Relaxed structures from a DFT study of AlCl3F adsorbed on Al/Rh-terminated RhAl(110)

They can include metastable forms and reference structures, such as a clean host or a free molecule. Learned potentials proposed many of the starting structures, and made any amorphous part.

A slab (Al33Cl3FRh32), relaxed in rev-vdW-DF2 with the first 32 atoms held:
69
Lattice="10.3569 0 0 -3.4523 9.7646 0 0 0 25" pbc="T T F"
Rh 0.863 1.221 6
Al 3.452 1.221 6
Rh 6.042 1.221 6
Al 8.631 1.221 6
Al 0 3.662 6
Rh 2.589 3.662 6
Al 5.178 3.662 6
Rh 7.768 3.662 6
Rh -0.863 6.103 6
Al 1.726 6.103 6
Rh 4.315 6.103 6
Al 6.905 6.103 6
Al -1.726 8.544 6
Rh 0.863 8.544 6
Al 3.452 8.544 6
Rh 6.042 8.544 6
Al 0 0 8.114
Rh 2.589 0 8.114
Al 5.178 0 8.114
Rh 7.768 0 8.114
Rh -0.863 2.441 8.114
Al 1.726 2.441 8.114
Rh 4.315 2.441 8.114
Al 6.905 2.441 8.114
Al -1.726 4.882 8.114
Rh 0.863 4.882 8.114
Al 3.452 4.882 8.114
Rh 6.042 4.882 8.114
Rh -2.589 7.324 8.114
Al 0 7.324 8.114
Rh 2.589 7.324 8.114
Al 5.179 7.324 8.114
Rh 0.88 1.208 10.192
Rh 6.019 1.228 10.214
Al 8.631 1.226 10.227
Al -0.002 3.663 10.238
Rh 2.607 3.65 10.192
Rh 7.766 3.665 10.182
Rh -0.867 6.104 10.182
Al 1.721 6.101 10.227
Rh 4.321 6.101 10.174
Al 6.905 6.103 10.24
Al 3.449 8.546 10.235
Rh 6.045 8.539 10.174
Rh 0.849 8.563 10.214
Al 3.456 1.218 10.296
Al 5.182 3.662 10.258
Al -1.725 8.541 10.258
Rh 7.781 0.006 12.219
Rh -0.858 2.44 12.238
Rh 0.866 4.878 12.238
Rh 6.052 4.899 12.248
Rh 2.588 7.31 12.219
Rh 7.755 7.308 12.248
Rh 4.325 2.461 12.336
Rh -0.878 9.75 12.337
Al 10.324 -0.001 12.379
Al 6.94 2.449 12.389
Al 1.695 2.463 12.382
Al 3.442 4.914 12.378
Al 0.004 7.288 12.389
Al 5.174 7.327 12.427
Al -1.718 4.877 12.454
Al 1.768 9.735 12.57
F 1.824 9.698 14.517
Cl 4.282 2.809 14.917
Cl -1.217 9.676 14.919
Al 4.138 0.74 15.575
Cl 4.567 0.443 17.595

A slab (Al33Cl3FRh32), relaxed in rev-vdW-DF2 with the first 32 atoms held:
69
Lattice="10.3569 0 0 -3.4523 9.7646 0 0 0 25" pbc="T T F"
Rh 0.863 1.221 6
Al 3.452 1.221 6
Rh 6.042 1.221 6
Al 8.631 1.221 6
Al 0 3.662 6
Rh 2.589 3.662 6
Al 5.178 3.662 6
Rh 7.768 3.662 6
Rh -0.863 6.103 6
Al 1.726 6.103 6
Rh 4.315 6.103 6
Al 6.905 6.103 6
Al -1.726 8.544 6
Rh 0.863 8.544 6
Al 3.452 8.544 6
Rh 6.042 8.544 6
Al 0 0 8.114
Rh 2.589 0 8.114
Al 5.178 0 8.114
Rh 7.768 0 8.114
Rh -0.863 2.441 8.114
Al 1.726 2.441 8.114
Rh 4.315 2.441 8.114
Al 6.905 2.441 8.114
Al -1.726 4.882 8.114
Rh 0.863 4.882 8.114
Al 3.452 4.882 8.114
Rh 6.042 4.882 8.114
Rh -2.589 7.324 8.114
Al 0 7.324 8.114
Rh 2.589 7.324 8.114
Al 5.179 7.324 8.114
Rh 0.891 1.202 10.197
Rh 6.041 1.22 10.202
Al 8.639 1.229 10.231
Al -0.003 3.65 10.237
Rh 2.584 3.663 10.178
Al 5.184 3.673 10.231
Rh 7.77 3.665 10.178
Rh -0.869 6.095 10.173
Rh 4.288 6.123 10.197
Al 6.894 6.096 10.237
Rh 6.044 8.54 10.178
Rh 0.869 8.552 10.218
Al 3.455 1.217 10.269
Al 1.724 6.102 10.25
Al -1.726 8.541 10.251
Al 3.448 8.546 10.269
Rh 7.808 0.019 12.23
Rh -0.851 2.436 12.244
Rh 4.32 2.486 12.23
Rh 0.845 4.855 12.237
Rh 6.032 4.892 12.244
Rh 7.748 7.297 12.237
Al -0.036 7.272 12.307
Rh 2.56 7.315 12.324
Rh -0.861 9.734 12.324
Al 10.351 0.009 12.402
Al 1.722 2.439 12.422
Al 6.94 2.491 12.43
Al 3.463 4.88 12.402
Al 5.178 7.319 12.422
Al 5.232 0.075 12.485
Al 8.609 4.851 12.471
F 5.391 0.3 14.423
Cl 2.071 7.104 14.94
Cl -0.896 9.205 14.941
Al 1.183 8.996 15.58
Cl 1.528 9.483 17.578

A slab (Al33Cl3FRh32), relaxed in rev-vdW-DF2 with the first 32 atoms held:
69
Lattice="10.3569 0 0 -3.4523 9.7646 0 0 0 25" pbc="T T F"
Rh 0.863 1.221 6
Al 3.452 1.221 6
Rh 6.042 1.221 6
Al 8.631 1.221 6
Al 0 3.662 6
Rh 2.589 3.662 6
Al 5.178 3.662 6
Rh 7.768 3.662 6
Rh -0.863 6.103 6
Al 1.726 6.103 6
Rh 4.315 6.103 6
Al 6.905 6.103 6
Al -1.726 8.544 6
Rh 0.863 8.544 6
Al 3.452 8.544 6
Rh 6.042 8.544 6
Al 0 0 8.114
Rh 2.589 0 8.114
Al 5.178 0 8.114
Rh 7.768 0 8.114
Rh -0.863 2.441 8.114
Al 1.726 2.441 8.114
Rh 4.315 2.441 8.114
Al 6.905 2.441 8.114
Al -1.726 4.882 8.114
Rh 0.863 4.882 8.114
Al 3.452 4.882 8.114
Rh 6.042 4.882 8.114
Rh -2.589 7.324 8.114
Al 0 7.324 8.114
Rh 2.589 7.324 8.114
Al 5.179 7.324 8.114
Rh 0.867 1.22 10.176
Al 3.454 1.219 10.24
Rh 6.038 1.22 10.181
Al 8.626 1.215 10.23
Al -0.002 3.663 10.233
Rh 2.591 3.658 10.176
Rh 7.751 3.677 10.211
Rh -0.884 6.113 10.211
Al 1.728 6.109 10.23
Rh 4.335 6.087 10.194
Rh 0.862 8.547 10.181
Al 3.451 8.544 10.238
Rh 6.063 8.53 10.195
Al 5.179 3.657 10.26
Al 6.906 6.101 10.294
Al -1.722 8.544 10.261
Rh 2.6 0.016 12.249
Rh 4.303 2.425 12.248
Rh 9.493 2.425 12.222
Rh 0.877 4.888 12.222
Rh 2.598 7.323 12.24
Rh 4.319 9.755 12.24
Rh 6.042 4.858 12.344
Rh -2.568 7.328 12.346
Al -0.009 0.024 12.381
Al 1.729 2.439 12.417
Al 6.904 2.395 12.39
Al 3.425 4.883 12.38
Al 0.041 7.339 12.393
Al 5.152 7.341 12.388
Al -1.698 4.861 12.475
Al 1.736 9.758 12.463
Cl 5.678 4.777 14.89
Cl -2.638 7.679 14.896
Cl -1.211 4.509 15.071
Al 7.458 5.693 15.776
F 7.339 5.769 17.422

A slab (Al33Cl3FRh32), relaxed in rev-vdW-DF2 with the first 32 atoms held:
69
Lattice="10.3569 0 0 -3.4523 9.7646 0 0 0 25" pbc="T T F"
Rh 0.863 1.221 6
Al 3.452 1.221 6
Rh 6.042 1.221 6
Al 8.631 1.221 6
Al 0 3.662 6
Rh 2.589 3.662 6
Al 5.178 3.662 6
Rh 7.768 3.662 6
Rh -0.863 6.103 6
Al 1.726 6.103 6
Rh 4.315 6.103 6
Al 6.905 6.103 6
Al -1.726 8.544 6
Rh 0.863 8.544 6
Al 3.452 8.544 6
Rh 6.042 8.544 6
Al 0 0 8.114
Rh 2.589 0 8.114
Al 5.178 0 8.114
Rh 7.768 0 8.114
Rh -0.863 2.441 8.114
Al 1.726 2.441 8.114
Rh 4.315 2.441 8.114
Al 6.905 2.441 8.114
Al -1.726 4.882 8.114
Rh 0.863 4.882 8.114
Al 3.452 4.882 8.114
Rh 6.042 4.882 8.114
Rh -2.589 7.324 8.114
Al 0 7.324 8.114
Rh 2.589 7.324 8.114
Al 5.179 7.324 8.114
Rh 0.865 1.218 10.186
Al 3.446 1.219 10.239
Rh 6.014 1.224 10.196
Al 8.632 1.219 10.216
Al -0.007 3.671 10.236
Rh 2.595 3.66 10.18
Rh 7.745 3.676 10.192
Rh -0.874 6.119 10.165
Al 1.72 6.103 10.221
Rh 4.34 6.093 10.217
Al 3.464 8.537 10.239
Rh 6.053 8.533 10.19
Rh 0.857 8.561 10.208
Al 5.167 3.663 10.279
Al 6.889 6.096 10.268
Al -1.719 8.564 10.258
Rh 7.773 0.037 12.206
Rh 9.464 2.449 12.227
Rh 0.854 4.902 12.232
Rh 2.558 7.303 12.219
Rh 2.543 0.072 12.276
Rh 4.207 2.45 12.269
Rh 6.026 4.885 12.345
Rh 7.758 7.285 12.288
Al 6.896 2.436 12.367
Al 1.636 2.492 12.399
Al -1.687 4.896 12.408
Al 3.426 4.888 12.424
Al -0.045 7.322 12.443
Al 6.899 9.743 12.442
Al 1.808 9.7 12.461
Al 5.111 7.399 12.624
Cl 4.162 0.802 14.306
F 5.337 7.435 14.502
Al 7.066 6.851 14.599
Cl 6.468 4.685 14.883
Cl -2.37 7.578 16.355
